Relaxed structures: Pm-3m KMgF3(110) on Pnma NdGaO3(001)

2 cells of KMgF3(110) on 1 of NdGaO3(001), with [1-10] along [100]; the film is strained by −1.5% and −2.4% in the plane and +1.4% along its normal. The learned potential PET-MAD placed the film on the substrate, for up to three pairs of terminations. DFT then relaxed up to 6 Å on each side of the interface, with the rest of the substrate held and the rest of the film rigid, and the same atoms of each slab alone.

The interface (42 F, 14 Ga, 14 K, 14 Mg, 14 Nd and 42 O atoms), relaxed in r2SCAN+rVV10:
140
Lattice="5.5025 0 0 0 7.7085 0 0 0 51.84" pbc="T T F"
O 1.823 0.044 6.67
O 1.821 3.811 6.67
O 5.271 5.782 7.276
Nd 2.832 1.931 7.604
Nd 2.754 5.785 7.586
O 5.381 1.927 7.71
Ga 0.217 3.917 7.67
Ga 0.218 7.65 7.669
O 4.04 4.003 8.822
O 4.041 7.559 8.823
O 1.213 4.1 9.292
O 1.214 7.458 9.291
O 2.672 1.927 10.023
Nd 0.121 1.928 10.338
Nd 5.337 5.782 10.347
Ga 2.776 0.013 10.414
Ga 2.776 3.843 10.415
O 2.856 5.782 10.736
O 4.34 0.293 11.585
O 4.34 3.561 11.585
O 1.591 0.33 12.005
O 1.591 3.524 12.005
O 0.095 5.781 12.717
Nd 2.995 1.927 13.095
Ga 0 0 13.151
Ga 0 3.854 13.151
Nd 2.507 5.781 13.207
O 5.408 1.927 13.584
O 3.911 4.184 14.296
O 3.911 7.379 14.296
O 1.16 4.184 14.716
O 1.16 7.379 14.716
O 2.657 1.927 15.429
Nd 5.259 5.781 15.806
Ga 2.751 0 15.862
Nd 0.244 1.927 15.918
Ga 2.751 3.854 15.862
O 2.846 5.781 16.296
O 4.343 0.33 17.008
O 4.343 3.524 17.008
O 1.591 0.33 17.428
O 1.591 3.524 17.428
O 0.095 5.781 18.14
Nd 2.995 1.927 18.517
Ga 0 0 18.574
Ga 0 3.854 18.574
Nd 2.507 5.781 18.63
O 5.408 1.927 19.007
O 3.911 4.185 19.709
O 3.911 7.377 19.709
O 1.164 4.186 20.133
O 1.164 7.377 20.134
O 2.648 1.927 20.873
Nd 5.274 5.781 21.236
Ga 2.743 3.861 21.27
Ga 2.743 7.702 21.27
Nd 0.254 1.927 21.376
O 2.859 5.781 21.707
O 4.331 0.288 22.38
O 4.331 3.566 22.38
O 1.597 0.282 22.861
O 1.597 3.572 22.861
O 0.145 5.781 23.632
Nd 3.017 1.927 23.936
Ga 5.44 0.011 23.967
Ga 5.44 3.843 23.967
Nd 2.62 5.781 24.026
O 5.455 1.927 24.239
O 3.893 4.035 25.099
O 3.893 7.528 25.099
F 1.274 4.095 25.503
F 1.274 7.468 25.503
F 2.705 1.927 26.495
K 0.023 1.927 26.83
Mg 2.8 3.869 26.785
Mg 2.8 7.693 26.785
K 5.406 5.781 26.856
F 2.717 5.781 26.975
F 1.437 0.096 28.249
F 4.162 0.087 28.208
F 1.437 3.758 28.249
F 4.162 3.767 28.208
Mg 0.037 0.01 29.65
Mg 0.037 3.844 29.65
F 0.022 5.781 29.587
F 0.02 1.927 29.729
K 2.782 1.927 29.698
K 2.771 5.781 29.661
F 1.402 3.874 31.082
F 4.154 3.876 31.068
F 1.402 7.688 31.082
F 4.154 7.687 31.068
Mg 2.783 0 32.502
K 0.032 1.927 32.502
F 2.783 1.927 32.502
Mg 2.783 3.854 32.502
K 0.032 5.781 32.502
F 2.783 5.781 32.502
F 1.408 0 33.919
F 4.159 0 33.919
F 1.408 3.854 33.919
F 4.159 3.854 33.919
Mg 0.032 0 35.335
F 0.032 1.927 35.335
K 2.783 1.927 35.335
Mg 0.032 3.854 35.335
F 0.032 5.781 35.335
K 2.783 5.781 35.335
F 1.408 0 36.752
F 4.159 0 36.752
F 1.408 3.854 36.752
F 4.159 3.854 36.752
Mg 2.783 0 38.169
K 0.032 1.927 38.169
F 2.783 1.927 38.169
Mg 2.783 3.854 38.169
K 0.032 5.781 38.169
F 2.783 5.781 38.169
F 1.408 0 39.585
F 4.159 0 39.585
F 1.408 3.854 39.585
F 4.159 3.854 39.585
Mg 0.036 0.001 41.018
F 0.026 1.927 41.005
K 2.813 1.925 40.98
Mg 0.036 3.855 41.018
F 0.026 5.782 41.005
K 2.813 5.779 40.98
F 1.493 0 42.322
F 1.493 3.855 42.322
F 4.253 0.001 42.54
F 4.253 3.856 42.54
Mg 2.724 0.002 43.786
Mg 2.724 3.856 43.786
F 3.033 1.929 43.941
F 3.033 5.783 43.941
K 0.143 1.931 44.038
K 0.143 5.786 44.038
F 1.379 0.003 45.08
F 1.379 3.857 45.08

The strained slab of Pm-3m KMgF3(110) alone (42 F, 14 K and 14 Mg atoms), relaxed in r2SCAN+rVV10:
70
Lattice="5.5025 0 0 0 7.7085 0 0 0 33.6" pbc="T T F"
F 1.364 0.002 7.072
F 1.364 3.854 7.071
K 0.147 1.929 8.098
K 0.146 5.782 8.091
F 3.025 1.928 8.207
F 3.024 5.782 8.203
Mg 2.726 0 8.34
Mg 2.726 3.855 8.34
F 4.264 3.856 9.578
F 4.264 7.707 9.578
F 1.512 3.854 9.822
F 1.513 7.707 9.822
Mg 0.041 -0.001 11.11
F 0.031 1.927 11.12
K 2.814 1.925 11.148
Mg 0.041 3.854 11.11
F 0.032 5.781 11.124
K 2.816 5.78 11.147
F 4.143 -0.001 12.515
F 4.143 3.853 12.515
F 1.389 0 12.572
F 1.389 3.853 12.572
K 0.036 1.926 13.966
F 2.787 1.926 13.966
Mg 2.787 3.853 13.966
K 0.036 5.78 13.966
F 2.787 5.78 13.966
Mg 2.787 7.707 13.966
F 1.411 3.853 15.382
F 4.163 3.853 15.382
F 1.411 7.707 15.382
F 4.163 7.707 15.382
F 0.036 1.926 16.799
K 2.787 1.926 16.799
Mg 0.036 3.853 16.799
F 0.036 5.78 16.799
K 2.787 5.78 16.799
Mg 0.036 7.707 16.799
F 1.411 3.853 18.216
F 4.163 3.853 18.216
F 1.411 7.707 18.216
F 4.163 7.707 18.216
K 0.036 1.926 19.632
F 2.787 1.926 19.632
Mg 2.787 3.853 19.632
K 0.036 5.78 19.632
F 2.787 5.78 19.632
Mg 2.787 7.707 19.632
F 1.411 3.853 21.049
F 4.163 3.853 21.049
F 1.411 7.707 21.049
F 4.163 7.707 21.049
K 2.817 1.923 22.444
K 2.817 5.778 22.444
Mg 0.04 -0.001 22.482
F 0.03 1.926 22.469
Mg 0.04 3.854 22.482
F 0.03 5.78 22.469
F 1.497 -0.001 23.786
F 1.497 3.853 23.786
F 4.257 0 24.003
F 4.257 3.854 24.003
Mg 2.728 0.001 25.25
Mg 2.728 3.855 25.25
F 3.037 1.928 25.405
F 3.037 5.782 25.405
K 0.147 1.93 25.502
K 0.147 5.784 25.502
F 1.383 0.002 26.543
F 1.383 3.856 26.543

The interface (42 F, 14 Ga, 14 K, 14 Mg, 14 Nd and 42 O atoms), relaxed in r2SCAN+rVV10:
140
Lattice="5.5025 0 0 0 7.7085 0 0 0 51.84" pbc="T T F"
O 3.449 0.151 6.588
O 1.671 3.879 6.604
O 0.166 6.019 7.282
Ga 5.07 0.04 7.548
Ga 0.163 4.015 7.641
Nd 2.57 5.934 7.618
Nd 2.657 2.074 7.652
O 0.077 1.833 7.761
O 4.004 4.089 8.475
O 1.39 7.52 9.217
O 4.171 7.469 9.181
O 1.181 4.035 9.308
O 2.804 1.987 10.079
Nd 0.1 1.84 10.34
Nd 5.409 5.813 10.386
Ga 2.779 0.016 10.488
Ga 2.717 3.843 10.539
O 2.833 5.734 10.795
O 4.379 3.582 11.576
O 4.317 0.293 11.716
O 1.591 0.33 12.066
O 1.591 3.524 12.066
O 0.095 5.781 12.778
Ga 0 0 13.211
Nd 2.995 1.927 13.155
Ga 0 3.854 13.211
Nd 2.507 5.781 13.268
O 5.408 1.927 13.645
O 3.911 4.184 14.357
O 3.911 7.379 14.357
O 1.16 4.184 14.777
O 1.16 7.379 14.777
O 2.657 1.927 15.489
Ga 2.751 0 15.923
Ga 2.751 3.854 15.923
Nd 5.259 5.781 15.867
Nd 0.244 1.927 15.979
O 2.846 5.781 16.357
O 4.343 0.33 17.069
O 4.343 3.524 17.069
O 1.591 0.33 17.489
O 1.591 3.524 17.489
O 0.095 5.781 18.201
Ga 0 0 18.634
Nd 2.995 1.927 18.578
Ga 0 3.854 18.634
Nd 2.507 5.781 18.691
O 5.408 1.927 19.068
O 3.903 4.192 19.767
O 3.949 7.381 19.831
O 1.184 7.351 20.14
O 1.137 4.16 20.222
O 2.698 1.936 20.918
Ga 2.733 3.849 21.341
Nd 5.273 5.785 21.321
Ga 2.727 7.708 21.323
Nd 0.163 1.935 21.426
O 2.8 5.776 21.762
O 4.345 3.62 22.433
O 4.189 0.223 22.678
O 1.472 0.396 22.712
O 1.606 3.542 22.976
O 0.145 5.776 23.72
Ga 5.41 3.826 24.049
Ga 0.156 0.038 24.06
Nd 2.902 1.866 24.078
Nd 2.638 5.746 24.084
O 5.329 1.918 24.34
O 3.879 4.055 25.174
O 1.592 7.586 25.295
F 4.165 7.442 25.466
F 1.282 4.01 25.605
F 2.848 1.916 26.642
K 0.069 1.906 26.93
Mg 2.843 3.864 26.883
K 0.015 5.789 26.944
Mg 2.733 7.677 26.905
F 2.76 5.769 27.073
F 1.409 0.076 28.347
F 4.144 0.058 28.318
F 4.209 3.778 28.297
F 1.476 3.746 28.352
Mg 0.059 3.833 29.746
F 0.046 5.769 29.695
F 0.03 1.915 29.822
K 2.799 1.917 29.793
K 2.792 5.765 29.764
Mg 0.029 7.705 29.756
F 1.415 3.858 31.183
F 4.167 3.862 31.166
F 1.411 7.68 31.179
F 4.162 7.675 31.175
K 0.042 1.915 32.602
F 2.793 1.915 32.602
Mg 2.793 3.842 32.602
K 0.042 5.769 32.602
F 2.793 5.769 32.602
Mg 2.793 7.696 32.602
F 1.417 3.842 34.019
F 4.168 3.842 34.019
F 1.417 7.696 34.019
F 4.168 7.696 34.019
F 0.042 1.915 35.436
K 2.793 1.915 35.436
Mg 0.042 3.842 35.436
F 0.042 5.769 35.436
K 2.793 5.769 35.436
Mg 0.042 7.696 35.436
F 1.417 3.842 36.852
F 4.168 3.842 36.852
F 1.417 7.696 36.852
F 4.168 7.696 36.852
K 0.042 1.915 38.269
F 2.793 1.915 38.269
Mg 2.793 3.842 38.269
K 0.042 5.769 38.269
F 2.793 5.769 38.269
Mg 2.793 7.696 38.269
F 1.417 3.842 39.686
F 4.168 3.842 39.686
F 1.417 7.696 39.686
F 4.168 7.696 39.686
F 0.047 1.915 41.106
K 2.763 1.912 41.081
Mg 0.037 3.842 41.119
F 0.047 5.769 41.106
K 2.763 5.766 41.081
Mg 0.037 7.697 41.119
F 4.083 3.842 42.423
F 4.083 7.696 42.423
F 1.323 3.843 42.64
F 1.323 7.697 42.64
Mg 2.852 3.844 43.887
Mg 2.852 7.698 43.887
F 2.543 1.916 44.042
F 2.543 5.771 44.042
K 5.432 1.919 44.139
K 5.432 5.773 44.139
F 4.197 3.845 45.18
F 4.197 7.699 45.18
